Relaxed surfaces of Sb2Se3 (R-3m)

Miller indices refer to the conventional cell with roughly a = 4.1 Å, c = 29.9 Å. A slab's termination, or an adsorbate's site, needn't be the most stable one. Unless it was free, the lattice is the bulk crystal's, which may come from another functional.

A (0001) slab (4 Sb and 6 Se atoms), relaxed in r2SCAN+D4:
10
Lattice="4.0315 0 0 -2.0158 3.4914 0 0 0 30.8446" pbc="T T F"
Se 0 0 7.155
Sb 2.016 1.164 8.69
Se 0 2.328 10.573
Sb 0 0 12.444
Se 2.016 1.164 13.991
Se 0 2.328 16.853
Sb 0 0 18.401
Se 2.016 1.164 20.272
Sb 0 2.328 22.154
Se 0 0 23.69
